Relaxed structures from a DFT study of Mn on Mo's site in free-standing monolayer 2H-MoSe2

They can include metastable forms and reference structures, such as a clean host or a free molecule. Learned potentials proposed many of the starting structures, and made any amorphous part.

A slab (MnMo35Se72, charge +1, net moment 2 μB), relaxed in HSE06:
108
Lattice="19.6876 0 0 -9.8438 17.05 0 0 0 19" pbc="T T F"
Se 6.568 1.894 7.848
Se 9.838 1.897 7.847
Se 13.106 1.898 7.848
Se 1.637 4.744 7.836
Se 8.201 4.738 7.849
Se 11.477 4.741 7.849
Se -1.645 4.767 7.821
Se 14.753 4.75 7.848
Se -3.284 7.582 7.849
Se 3.285 7.577 7.849
Se 6.563 7.577 7.847
Se 9.841 7.579 7.849
Se 13.12 7.582 7.847
Se -4.914 10.412 7.848
Se -1.634 10.416 7.848
Se 1.645 10.417 7.848
Se 4.924 10.417 7.849
Se 11.488 10.415 7.848
Se -6.53 13.239 7.838
Se -3.264 13.251 7.848
Se 0.007 13.257 7.848
Se 6.554 13.26 7.836
Se -4.887 16.086 7.838
Se -1.631 16.1 7.848
Se 1.636 16.103 7.849
Se 4.893 16.092 7.821
Se -0.019 1.857 7.922
Se 3.287 1.89 7.853
Se 16.378 1.911 7.855
Se 4.923 4.736 7.851
Se 0.003 7.578 7.853
Se 8.203 10.418 7.851
Se 3.283 13.258 7.853
Se 9.851 13.258 7.853
Se -8.153 16.074 7.86
Se 8.225 16.138 7.922
Mo 9.844 0.003 9.5
Mo 13.12 -0.002 9.5
Mo 16.304 0.007 9.5
Mo 4.928 2.839 9.501
Mo 8.202 2.843 9.501
Mo 11.473 2.844 9.5
Mo 1.661 2.878 9.5
Mo 14.74 2.857 9.5
Mo 17.99 2.926 9.5
Mo -3.282 5.688 9.5
Mo -0.005 5.674 9.5
Mo 3.277 5.682 9.5
Mo 6.561 5.685 9.501
Mo 9.839 5.686 9.5
Mo 13.117 5.692 9.5
Mo -1.641 8.524 9.5
Mo 1.647 8.524 9.5
Mo 4.926 8.523 9.5
Mo 8.201 8.525 9.5
Mo 11.483 8.526 9.5
Mo 14.763 8.523 9.5
Mo -6.554 11.357 9.5
Mo -3.273 11.359 9.5
Mo 0.006 11.363 9.5
Mo 3.285 11.362 9.5
Mo 6.562 11.371 9.5
Mo 9.849 11.362 9.5
Mo -8.158 14.164 9.5
Mo -4.903 14.197 9.501
Mo -1.63 14.205 9.5
Mo 1.641 14.209 9.5
Mo 4.927 14.217 9.5
Mo 8.182 14.173 9.5
Mn -9.707 16.97 9.5
Mo -6.501 17.033 9.501
Mo -3.268 17.047 9.501
Se -0.02 1.857 11.078
Se 3.287 1.89 11.148
Se 16.378 1.911 11.145
Se 0.003 7.578 11.147
Se 3.283 13.258 11.147
Se 9.85 13.258 11.148
Se -8.153 16.073 11.141
Se 8.225 16.138 11.079
Se 6.568 1.894 11.153
Se 9.838 1.897 11.154
Se 13.106 1.898 11.152
Se 1.637 4.744 11.164
Se 4.923 4.737 11.15
Se 8.201 4.738 11.152
Se 11.477 4.741 11.151
Se -1.646 4.767 11.179
Se 14.753 4.75 11.152
Se -3.284 7.582 11.151
Se 3.285 7.577 11.152
Se 6.563 7.577 11.154
Se 9.841 7.579 11.152
Se 13.12 7.581 11.154
Se -4.914 10.412 11.153
Se -1.634 10.416 11.153
Se 1.645 10.417 11.153
Se 4.924 10.417 11.152
Se 8.203 10.418 11.15
Se 11.488 10.415 11.153
Se -6.53 13.239 11.163
Se -3.264 13.251 11.153
Se 0.007 13.257 11.153
Se 6.554 13.26 11.164
Se -4.887 16.086 11.163
Se -1.63 16.099 11.153
Se 1.636 16.103 11.151
Se 4.893 16.092 11.179

A slab (MnMo35Se72, net moment 1 μB), relaxed in HSE06:
108
Lattice="19.6876 0 0 -9.8438 17.05 0 0 0 19" pbc="T T F"
Se 3.329 1.922 7.835
Se 9.851 1.895 7.849
Se 13.126 1.891 7.85
Se -1.629 4.738 7.837
Se 1.65 4.738 7.839
Se 8.213 4.741 7.849
Se 3.281 7.579 7.847
Se 6.567 7.584 7.849
Se 13.127 7.579 7.849
Se -1.646 10.417 7.848
Se 1.632 10.414 7.848
Se 4.912 10.411 7.849
Se 8.201 10.421 7.849
Se 3.261 13.249 7.848
Se 6.525 13.239 7.835
Se -6.555 13.27 7.837
Se -0.009 13.256 7.848
Se -4.917 16.11 7.839
Se -1.64 16.102 7.847
Se 1.629 16.098 7.849
Se 4.884 16.081 7.835
Se 0.025 1.838 7.913
Se 6.584 1.897 7.851
Se 16.414 1.885 7.859
Se 11.49 4.737 7.851
Se 14.77 4.733 7.851
Se 4.935 4.753 7.851
Se -3.281 7.574 7.852
Se 0.001 7.573 7.853
Se 9.848 7.582 7.851
Se -4.925 10.422 7.852
Se 11.484 10.425 7.851
Se -3.285 13.264 7.853
Se 9.839 13.271 7.859
Se 8.158 16.076 7.874
Se -8.24 16.153 7.913
Mo 9.841 -0.001 9.5
Mo 3.345 0.065 9.5
Mo 8.219 2.847 9.5
Mo 11.49 2.84 9.5
Mo 14.765 2.837 9.5
Mo -1.638 2.872 9.5
Mo 1.728 2.865 9.5
Mo 4.95 2.858 9.5
Mo -3.272 5.676 9.5
Mo 0.003 5.674 9.5
Mo 3.282 5.693 9.5
Mo 6.575 5.694 9.5
Mo 9.851 5.687 9.5
Mo 13.131 5.685 9.5
Mo -4.923 8.524 9.5
Mo -1.642 8.524 9.5
Mo 1.642 8.523 9.5
Mo 4.92 8.523 9.5
Mo 8.205 8.53 9.5
Mo 11.489 8.529 9.5
Mo -6.565 11.378 9.5
Mo -3.283 11.366 9.5
Mo -0.007 11.363 9.5
Mo 3.271 11.359 9.5
Mo 6.55 11.359 9.5
Mo 9.84 11.368 9.5
Mo -8.176 14.195 9.5
Mo -4.929 14.216 9.5
Mo -1.642 14.21 9.5
Mo 1.628 14.203 9.5
Mo 4.899 14.195 9.5
Mo 8.144 14.163 9.5
Mo -3.273 17.045 9.5
Mo 3.269 17.043 9.5
Mo 6.494 17.022 9.5
Mn 9.743 16.993 9.5
Se 0.025 1.839 11.088
Se 6.584 1.897 11.148
Se 16.414 1.885 11.141
Se 11.49 4.737 11.149
Se 14.77 4.733 11.149
Se 4.935 4.753 11.149
Se -3.281 7.574 11.148
Se 0.001 7.573 11.147
Se 9.848 7.582 11.149
Se -4.925 10.422 11.148
Se 11.484 10.425 11.149
Se -3.285 13.264 11.147
Se 9.839 13.271 11.141
Se 8.158 16.076 11.126
Se -8.24 16.153 11.087
Se 3.329 1.922 11.165
Se 9.851 1.895 11.151
Se 13.126 1.891 11.151
Se -1.629 4.738 11.163
Se 1.65 4.738 11.161
Se 8.213 4.741 11.151
Se 3.281 7.579 11.153
Se 6.567 7.584 11.151
Se 13.127 7.579 11.151
Se -1.646 10.417 11.151
Se 1.632 10.414 11.151
Se 4.912 10.411 11.151
Se 8.201 10.421 11.151
Se 3.261 13.249 11.152
Se 6.525 13.239 11.165
Se -6.555 13.27 11.163
Se -0.009 13.256 11.151
Se -4.917 16.11 11.161
Se -1.64 16.102 11.153
Se 1.629 16.098 11.151
Se 4.884 16.081 11.165

A slab (MnMo35Se72, net moment 3 μB), relaxed in HSE06:
108
Lattice="19.6876 0 0 -9.8438 17.05 0 0 0 19" pbc="T T F"
Se 3.322 1.909 7.836
Se 9.845 1.896 7.848
Se 1.645 4.729 7.843
Se 8.208 4.742 7.849
Se 14.762 4.743 7.849
Se -1.636 4.766 7.818
Se 3.283 7.576 7.847
Se 6.566 7.583 7.849
Se 13.124 7.583 7.848
Se -4.917 10.418 7.85
Se -1.638 10.415 7.847
Se 1.637 10.413 7.848
Se 4.916 10.413 7.849
Se 11.487 10.424 7.85
Se 6.533 13.249 7.835
Se -6.536 13.253 7.837
Se -0.002 13.254 7.847
Se -4.897 16.1 7.84
Se -1.635 16.099 7.846
Se 1.625 16.098 7.849
Se 4.865 16.075 7.813
Se -0.004 1.833 7.936
Se 6.58 1.896 7.851
Se 13.116 1.894 7.85
Se 16.401 1.895 7.87
Se 4.93 4.748 7.853
Se 11.484 4.74 7.852
Se -3.282 7.58 7.851
Se 0.005 7.575 7.854
Se 9.845 7.584 7.851
Se 8.203 10.426 7.852
Se 3.266 13.249 7.851
Se -3.272 13.257 7.85
Se 9.847 13.276 7.86
Se -8.173 16.106 7.876
Se 8.171 16.112 7.91
Mo 3.358 0.044 9.5
Mo 9.84 0 9.5
Mo 8.214 2.847 9.5
Mo 11.482 2.841 9.5
Mo -1.662 2.936 9.5
Mo 1.72 2.853 9.5
Mo 4.944 2.851 9.5
Mo 14.748 2.851 9.5
Mo -3.275 5.684 9.5
Mo -0.005 5.675 9.5
Mo 3.279 5.69 9.5
Mo 6.571 5.693 9.5
Mo 9.846 5.69 9.5
Mo 13.126 5.692 9.5
Mo -4.924 8.526 9.5
Mo -1.639 8.526 9.5
Mo 1.646 8.523 9.5
Mo 4.922 8.523 9.5
Mo 8.204 8.532 9.5
Mo 11.487 8.531 9.5
Mo -6.555 11.367 9.5
Mo -3.275 11.362 9.5
Mo -0.001 11.362 9.5
Mo 3.275 11.357 9.5
Mo 6.551 11.366 9.5
Mo 9.848 11.371 9.5
Mo -8.15 14.186 9.5
Mo -4.911 14.204 9.5
Mo -1.634 14.206 9.5
Mo 1.63 14.203 9.5
Mo 4.904 14.205 9.5
Mo 8.151 14.163 9.5
Mn 9.899 16.919 9.5
Mo -3.264 17.043 9.5
Mo 3.265 17.04 9.5
Mo 6.423 17.019 9.5
Se -0.004 1.833 11.064
Se 6.581 1.896 11.149
Se 13.116 1.894 11.15
Se 16.401 1.895 11.13
Se 4.931 4.748 11.148
Se 11.484 4.74 11.148
Se -3.282 7.58 11.149
Se 0.005 7.575 11.146
Se 9.845 7.584 11.15
Se 8.203 10.426 11.148
Se 3.266 13.249 11.149
Se -3.272 13.257 11.15
Se 9.847 13.276 11.14
Se -8.173 16.106 11.125
Se 8.171 16.112 11.09
Se 3.322 1.909 11.164
Se 9.845 1.896 11.152
Se 1.645 4.729 11.157
Se 8.208 4.742 11.151
Se 14.762 4.743 11.15
Se -1.636 4.766 11.182
Se 3.283 7.576 11.153
Se 6.566 7.583 11.151
Se 13.124 7.583 11.152
Se -4.917 10.418 11.15
Se -1.638 10.415 11.153
Se 1.637 10.414 11.152
Se 4.916 10.413 11.152
Se 11.487 10.424 11.15
Se 6.533 13.249 11.165
Se -6.536 13.253 11.163
Se -0.002 13.254 11.153
Se -4.897 16.1 11.16
Se -1.634 16.099 11.154
Se 1.625 16.098 11.151
Se 4.865 16.075 11.187

A slab (MnMo35Se72, charge -1, net moment 2 μB), relaxed in r2SCAN+rVV10:
108
Lattice="19.822 0 0 -9.911 17.1663 0 0 0 19" pbc="T T F"
Se 3.325 1.923 7.835
Se 6.616 1.903 7.846
Se 9.917 1.903 7.843
Se 13.225 1.9 7.845
Se -1.641 4.785 7.831
Se 1.656 4.787 7.83
Se 4.959 4.777 7.846
Se 8.263 4.766 7.845
Se 11.571 4.764 7.845
Se 14.878 4.763 7.845
Se -3.301 7.634 7.844
Se 0.001 7.638 7.844
Se 3.304 7.636 7.841
Se 6.608 7.629 7.843
Se 9.915 7.626 7.844
Se 13.221 7.626 7.843
Se -4.957 10.495 7.843
Se -1.655 10.495 7.842
Se 1.647 10.493 7.842
Se 4.95 10.487 7.841
Se 8.254 10.482 7.846
Se 11.57 10.485 7.846
Se 3.297 13.346 7.845
Se 6.595 13.339 7.83
Se 9.908 13.324 7.834
Se -6.616 13.363 7.832
Se -3.313 13.357 7.849
Se -0.005 13.351 7.842
Se -4.969 16.214 7.831
Se -1.656 16.211 7.843
Se 1.65 16.208 7.844
Se 4.947 16.194 7.831
Se 0.016 1.894 7.893
Se 16.54 1.895 7.854
Se 8.282 16.207 7.896
Se -8.371 16.277 7.945
Mo 3.345 0.039 9.5
Mn 19.705 0.071 9.5
Mo -1.643 2.907 9.5
Mo 1.72 2.908 9.5
Mo 4.969 2.868 9.5
Mo 8.268 2.858 9.5
Mo 11.571 2.854 9.5
Mo 14.877 2.855 9.5
Mo -3.293 5.726 9.5
Mo 0.004 5.731 9.5
Mo 3.3 5.736 9.5
Mo 6.612 5.725 9.5
Mo 9.917 5.718 9.5
Mo 13.224 5.718 9.5
Mo -4.953 8.586 9.5
Mo -1.652 8.591 9.5
Mo 1.653 8.59 9.5
Mo 4.953 8.584 9.5
Mo 8.259 8.577 9.5
Mo 11.57 8.576 9.5
Mo -3.306 11.445 9.5
Mo -0.004 11.446 9.5
Mo 3.299 11.439 9.5
Mo 6.593 11.441 9.5
Mo 9.911 11.429 9.5
Mo -6.601 11.454 9.5
Mo 8.254 14.222 9.5
Mo 11.546 14.249 9.5
Mo -4.971 14.314 9.5
Mo -1.653 14.306 9.5
Mo 1.645 14.301 9.5
Mo 4.95 14.298 9.5
Mo 6.571 17.135 9.5
Mo -3.309 17.155 9.5
Mo -0.001 17.163 9.5
Mo 3.306 17.155 9.5
Se 0.016 1.894 11.106
Se 16.54 1.895 11.146
Se 8.282 16.207 11.104
Se -8.37 16.277 11.056
Se 3.325 1.924 11.165
Se 6.616 1.903 11.154
Se 9.917 1.903 11.157
Se 13.225 1.9 11.155
Se -1.641 4.785 11.169
Se 1.656 4.786 11.17
Se 4.959 4.776 11.155
Se 8.264 4.766 11.155
Se 11.571 4.764 11.155
Se 14.878 4.763 11.155
Se -3.301 7.634 11.156
Se 0.001 7.638 11.156
Se 3.304 7.636 11.159
Se 6.608 7.629 11.157
Se 9.915 7.626 11.155
Se 13.221 7.626 11.157
Se -4.957 10.495 11.157
Se -1.655 10.495 11.158
Se 1.647 10.493 11.158
Se 4.95 10.487 11.159
Se 8.253 10.482 11.154
Se 11.57 10.485 11.154
Se 3.297 13.346 11.155
Se 6.595 13.339 11.17
Se 9.907 13.323 11.167
Se -6.616 13.363 11.169
Se -3.313 13.357 11.151
Se -0.005 13.351 11.158
Se -4.969 16.214 11.169
Se -1.656 16.211 11.157
Se 1.649 16.208 11.156
Se 4.946 16.194 11.169

A slab (MnMo35Se72, charge -1, net moment 2 μB), relaxed in r2SCAN+rVV10:
108
Lattice="19.822 0 0 -9.911 17.1663 0 0 0 19" pbc="T T F"
Se 3.326 1.921 7.834
Se 6.616 1.901 7.846
Se 9.918 1.901 7.844
Se 13.225 1.897 7.846
Se -1.641 4.782 7.831
Se 1.657 4.783 7.83
Se 4.96 4.774 7.845
Se 8.264 4.764 7.845
Se 11.571 4.761 7.846
Se 14.878 4.76 7.845
Se -3.301 7.631 7.844
Se 0.002 7.635 7.844
Se 3.304 7.633 7.841
Se 6.608 7.627 7.843
Se 9.916 7.624 7.845
Se 13.222 7.623 7.844
Se -4.956 10.492 7.843
Se -1.654 10.492 7.842
Se 1.648 10.49 7.842
Se 4.95 10.485 7.841
Se 8.254 10.48 7.846
Se 11.571 10.483 7.847
Se -0.005 13.348 7.842
Se 3.297 13.343 7.845
Se 6.595 13.336 7.83
Se 9.908 13.322 7.834
Se -6.615 13.36 7.83
Se -3.312 13.354 7.848
Se -4.969 16.211 7.83
Se -1.655 16.208 7.843
Se 1.65 16.205 7.844
Se 4.947 16.192 7.831
Se 0.016 1.889 7.894
Se 16.539 1.892 7.854
Se 8.281 16.203 7.895
Se -8.37 16.274 7.944
Mo 3.345 0.038 9.499
Mn 19.704 0.065 9.5
Mo -1.643 2.904 9.5
Mo 1.721 2.905 9.499
Mo 4.969 2.866 9.5
Mo 8.269 2.855 9.5
Mo 11.571 2.851 9.5
Mo 14.877 2.852 9.5
Mo -3.292 5.723 9.5
Mo 0.005 5.728 9.5
Mo 3.3 5.733 9.5
Mo 6.613 5.722 9.5
Mo 9.918 5.716 9.5
Mo 13.225 5.716 9.5
Mo -4.953 8.583 9.5
Mo -1.651 8.588 9.5
Mo 1.654 8.587 9.5
Mo 4.954 8.582 9.5
Mo 8.26 8.575 9.5
Mo 11.571 8.574 9.5
Mo -3.305 11.442 9.5
Mo -0.003 11.443 9.5
Mo 3.299 11.437 9.5
Mo 6.594 11.438 9.5
Mo 9.912 11.427 9.5
Mo -6.599 11.452 9.5
Mo 8.253 14.22 9.5
Mo 11.549 14.247 9.5
Mo -4.971 14.312 9.5
Mo -1.653 14.303 9.5
Mo 1.646 14.298 9.5
Mo 4.951 14.295 9.5
Mo 6.572 17.133 9.5
Mo -3.309 17.152 9.5
Mo -0.001 17.16 9.5
Mo 3.306 17.152 9.5
Se 0.017 1.889 11.105
Se 16.54 1.892 11.147
Se 8.281 16.204 11.105
Se -8.37 16.274 11.055
Se 3.326 1.921 11.165
Se 6.616 1.9 11.153
Se 9.918 1.901 11.157
Se 13.225 1.897 11.155
Se -1.64 4.782 11.169
Se 1.657 4.783 11.17
Se 4.96 4.774 11.154
Se 8.264 4.764 11.155
Se 11.571 4.761 11.155
Se 14.878 4.76 11.155
Se -3.301 7.631 11.156
Se 0.002 7.635 11.155
Se 3.304 7.633 11.159
Se 6.608 7.626 11.157
Se 9.916 7.624 11.156
Se 13.222 7.623 11.157
Se -4.956 10.492 11.157
Se -1.654 10.492 11.158
Se 1.648 10.49 11.158
Se 4.95 10.484 11.159
Se 8.254 10.48 11.155
Se 11.571 10.483 11.153
Se -0.005 13.348 11.158
Se 3.297 13.343 11.156
Se 6.595 13.336 11.17
Se 9.908 13.322 11.166
Se -6.615 13.36 11.169
Se -3.313 13.354 11.151
Se -4.969 16.211 11.169
Se -1.656 16.208 11.157
Se 1.65 16.205 11.156
Se 4.947 16.192 11.169

A slab (MnMo35Se72, charge -1, net moment 4 μB), relaxed in r2SCAN+rVV10:
108
Lattice="19.822 0 0 -9.911 17.1663 0 0 0 19" pbc="T T F"
Se 3.319 1.913 7.838
Se 6.614 1.905 7.845
Se 9.915 1.904 7.842
Se 13.223 1.899 7.845
Se -1.642 4.83 7.795
Se 1.653 4.785 7.83
Se 4.956 4.774 7.846
Se 8.262 4.767 7.844
Se 11.571 4.763 7.847
Se 14.878 4.764 7.845
Se -3.305 7.641 7.845
Se 0.005 7.645 7.845
Se 3.304 7.636 7.84
Se 6.608 7.629 7.843
Se 9.914 7.627 7.844
Se 13.219 7.627 7.842
Se -4.954 10.492 7.841
Se -1.652 10.495 7.84
Se 1.647 10.493 7.84
Se 4.95 10.486 7.841
Se 8.254 10.487 7.847
Se 11.567 10.486 7.846
Se -6.6 13.348 7.835
Se -0.005 13.349 7.84
Se 3.292 13.339 7.845
Se 6.594 13.343 7.832
Se 9.914 13.335 7.838
Se -3.302 13.35 7.844
Se -4.948 16.207 7.835
Se -1.653 16.209 7.841
Se 1.641 16.207 7.845
Se 4.907 16.173 7.796
Se -0.003 1.865 7.935
Se 16.553 1.887 7.884
Se -8.259 16.213 7.867
Se 8.295 16.237 7.936
Mo 3.354 0.019 9.5
Mo 1.708 2.908 9.5
Mo 4.964 2.865 9.5
Mo 8.267 2.859 9.5
Mo 11.568 2.851 9.5
Mo 14.867 2.86 9.5
Mo -1.644 3.016 9.5
Mo -3.289 5.733 9.5
Mo -0.003 5.738 9.5
Mo 3.297 5.737 9.5
Mo 6.61 5.724 9.5
Mo 9.915 5.719 9.5
Mo 13.226 5.721 9.5
Mo -4.957 8.589 9.5
Mo -1.651 8.595 9.5
Mo 1.657 8.593 9.5
Mo 4.954 8.584 9.5
Mo 8.259 8.579 9.5
Mo 11.568 8.577 9.5
Mo -6.598 11.445 9.5
Mo -3.301 11.443 9.5
Mo -0.003 11.445 9.5
Mo 3.297 11.434 9.5
Mo 6.591 11.442 9.5
Mo 9.911 11.435 9.5
Mo 8.248 14.234 9.501
Mo -4.953 14.303 9.5
Mo -1.65 14.303 9.5
Mo 1.641 14.297 9.5
Mo 4.94 14.3 9.5
Mo 11.57 14.252 9.5
Mn -9.8 17.103 9.5
Mo 3.301 17.148 9.5
Mo 6.477 17.081 9.5
Mo -3.3 17.157 9.5
Mo -0.006 17.164 9.5
Se -0.003 1.864 11.064
Se 16.553 1.887 11.116
Se -8.259 16.213 11.133
Se 8.296 16.238 11.064
Se 3.319 1.913 11.162
Se 6.614 1.906 11.154
Se 9.915 1.904 11.157
Se 13.223 1.899 11.155
Se -1.642 4.83 11.205
Se 1.653 4.785 11.169
Se 4.956 4.774 11.153
Se 8.262 4.767 11.155
Se 11.57 4.763 11.153
Se 14.878 4.764 11.155
Se -3.305 7.641 11.155
Se 0.005 7.645 11.154
Se 3.304 7.636 11.159
Se 6.608 7.629 11.156
Se 9.914 7.627 11.156
Se 13.219 7.627 11.158
Se -4.953 10.492 11.159
Se -1.652 10.495 11.16
Se 1.647 10.493 11.16
Se 4.95 10.486 11.159
Se 8.253 10.486 11.153
Se 11.567 10.485 11.154
Se -6.599 13.348 11.165
Se -0.005 13.349 11.16
Se 3.292 13.339 11.155
Se 6.594 13.343 11.169
Se 9.914 13.335 11.163
Se -3.302 13.35 11.156
Se -4.948 16.207 11.165
Se -1.653 16.209 11.159
Se 1.64 16.207 11.155
Se 4.907 16.173 11.205

A slab (MnMo35Se72, charge -1, net moment 4 μB), relaxed in r2SCAN+rVV10:
108
Lattice="19.822 0 0 -9.911 17.1663 0 0 0 19" pbc="T T F"
Se 3.308 1.931 7.847
Se 6.612 1.91 7.848
Se 9.915 1.908 7.844
Se 4.955 4.774 7.85
Se 8.261 4.768 7.842
Se 11.568 4.765 7.845
Se -3.297 7.629 7.843
Se 0.003 7.626 7.85
Se 3.299 7.628 7.839
Se 6.605 7.627 7.837
Se 9.913 7.626 7.835
Se 13.22 7.624 7.837
Se -4.945 10.483 7.83
Se -1.647 10.486 7.835
Se 1.646 10.485 7.836
Se 4.943 10.48 7.83
Se 8.253 10.487 7.825
Se 11.569 10.486 7.823
Se -6.574 13.333 7.806
Se -3.291 13.348 7.832
Se -0.002 13.347 7.835
Se 3.286 13.342 7.834
Se 6.568 13.327 7.806
Se 9.912 13.356 7.816
Se -8.21 16.196 7.81
Se -4.932 16.214 7.825
Se -1.645 16.211 7.836
Se 1.64 16.211 7.84
Se 4.906 16.194 7.809
Se 8.204 16.193 7.832
Se 13.222 1.907 7.851
Se 16.546 1.915 7.879
Se -1.643 4.776 7.856
Se 1.651 4.76 7.866
Se 14.874 4.766 7.85
Se 0.003 1.849 7.951
Mn 9.945 16.855 9.406
Mo 3.369 0.036 9.489
Mo 1.7 2.877 9.543
Mo 4.964 2.867 9.508
Mo 8.266 2.862 9.5
Mo 11.565 2.857 9.502
Mo 14.867 2.865 9.513
Mo -3.303 5.734 9.508
Mo -0.001 5.733 9.52
Mo 3.305 5.74 9.507
Mo 6.612 5.726 9.499
Mo 9.914 5.723 9.496
Mo 13.219 5.724 9.501
Mo -4.953 8.585 9.493
Mo -1.649 8.589 9.5
Mo 1.653 8.587 9.501
Mo 4.952 8.584 9.494
Mo 8.259 8.585 9.487
Mo 11.566 8.584 9.487
Mo -6.597 11.441 9.48
Mo -3.297 11.441 9.489
Mo -0.001 11.443 9.495
Mo 3.296 11.437 9.491
Mo 6.593 11.438 9.482
Mo 9.913 11.444 9.47
Mo -8.208 14.282 9.459
Mo -4.946 14.298 9.483
Mo -1.646 14.303 9.493
Mo 1.643 14.301 9.495
Mo 4.939 14.296 9.486
Mo 8.205 14.265 9.459
Mo 6.498 17.144 9.492
Mo -3.29 17.157 9.496
Mo -0.003 17.164 9.499
Mo 3.291 17.154 9.5
Mo -1.643 2.921 9.553
Se 6.611 7.636 11.149
Se 9.913 7.636 11.145
Se -4.954 10.494 11.145
Se 4.953 10.489 11.148
Se 8.263 10.499 11.134
Se 11.561 10.499 11.135
Se -6.596 13.347 11.142
Se -3.3 13.349 11.145
Se 3.294 13.342 11.147
Se 6.592 13.341 11.146
Se 9.912 13.369 11.106
Se -8.262 16.219 11.094
Se 8.258 16.214 11.074
Se 3.33 1.904 11.18
Se 6.618 1.903 11.155
Se 9.913 1.905 11.158
Se 13.213 1.901 11.16
Se 16.524 1.891 11.162
Se 0 1.966 11.193
Se -1.657 4.814 11.194
Se 1.665 4.789 11.179
Se 4.962 4.778 11.16
Se 8.263 4.771 11.155
Se 11.564 4.77 11.155
Se 14.866 4.773 11.165
Se -3.305 7.643 11.158
Se 0.003 7.645 11.164
Se 3.306 7.64 11.161
Se 13.214 7.636 11.15
Se -1.652 10.495 11.154
Se 1.649 10.493 11.154
Se -0.003 13.348 11.154
Se -4.942 16.203 11.153
Se -1.649 16.206 11.157
Se 1.64 16.205 11.157
Se 4.917 16.183 11.176

A slab (MnMo35Se72, charge -1, net moment 4 μB), relaxed in HSE06:
108
Lattice="19.6876 0 0 -9.8438 17.05 0 0 0 19" pbc="T T F"
Se 3.298 1.901 7.849
Se 9.847 1.892 7.849
Se -1.633 4.809 7.798
Se 1.642 4.761 7.836
Se 3.282 7.587 7.847
Se 13.128 7.576 7.849
Se -4.918 10.42 7.848
Se -1.641 10.425 7.847
Se 1.635 10.423 7.847
Se 4.914 10.414 7.847
Se 6.541 13.248 7.837
Se 9.847 13.245 7.85
Se -6.547 13.251 7.84
Se -0.006 13.258 7.847
Se -4.906 16.095 7.839
Se -1.64 16.099 7.848
Se 4.861 16.06 7.798
Se -0.006 1.873 7.934
Se 6.57 1.893 7.853
Se 13.131 1.887 7.852
Se 16.44 1.875 7.899
Se 4.923 4.744 7.854
Se 8.206 4.736 7.851
Se 11.491 4.732 7.855
Se 14.775 4.734 7.852
Se -3.283 7.593 7.852
Se 0.005 7.598 7.852
Se 6.563 7.578 7.85
Se 9.846 7.576 7.851
Se 8.197 10.415 7.854
Se 11.489 10.414 7.853
Se 3.265 13.247 7.852
Se -3.278 13.259 7.851
Se -8.18 16.091 7.858
Se 1.626 16.097 7.852
Se 8.218 16.121 7.935
Mo 3.345 0.012 9.5
Mo 9.837 -0.001 9.5
Mo 4.934 2.848 9.5
Mo 8.211 2.841 9.5
Mo 11.488 2.832 9.5
Mo 14.76 2.845 9.5
Mo 1.696 2.9 9.5
Mo -1.632 3.014 9.5
Mo -3.269 5.699 9.5
Mo -0.005 5.706 9.5
Mo 3.276 5.702 9.5
Mo 6.566 5.687 9.5
Mo 9.847 5.681 9.5
Mo 13.135 5.685 9.5
Mo -4.924 8.531 9.5
Mo -1.64 8.54 9.5
Mo 1.645 8.538 9.5
Mo 4.92 8.526 9.5
Mo 8.202 8.521 9.5
Mo 11.489 8.519 9.5
Mo -6.551 11.364 9.5
Mo -3.278 11.365 9.5
Mo -0.004 11.369 9.5
Mo 3.272 11.357 9.5
Mo 6.544 11.362 9.5
Mo 9.844 11.354 9.5
Mo 8.18 14.133 9.5
Mo 11.507 14.149 9.5
Mo -4.915 14.204 9.5
Mo -1.638 14.207 9.5
Mo 1.628 14.2 9.5
Mo 4.899 14.201 9.5
Mn -9.719 16.979 9.5
Mo -3.273 17.041 9.5
Mo 3.273 17.031 9.5
Mo 6.417 16.956 9.5
Se -0.006 1.873 11.066
Se 6.57 1.894 11.147
Se 13.131 1.887 11.148
Se 16.44 1.875 11.101
Se 4.923 4.744 11.146
Se 8.206 4.736 11.148
Se 11.491 4.732 11.145
Se 14.775 4.735 11.148
Se -3.283 7.593 11.148
Se 0.005 7.598 11.148
Se 6.563 7.578 11.15
Se 9.846 7.576 11.148
Se 8.197 10.415 11.146
Se 11.489 10.414 11.147
Se 3.265 13.247 11.148
Se -3.278 13.259 11.149
Se -8.181 16.091 11.141
Se 1.626 16.097 11.148
Se 8.219 16.12 11.066
Se 3.299 1.901 11.15
Se 9.847 1.892 11.151
Se -1.633 4.809 11.202
Se 1.642 4.761 11.163
Se 3.282 7.587 11.152
Se 13.128 7.576 11.151
Se -4.918 10.42 11.152
Se -1.641 10.425 11.153
Se 1.635 10.423 11.153
Se 4.914 10.414 11.152
Se 6.541 13.248 11.163
Se 9.847 13.245 11.15
Se -6.547 13.251 11.16
Se -0.006 13.258 11.153
Se -4.906 16.095 11.161
Se -1.64 16.099 11.152
Se 4.861 16.06 11.202
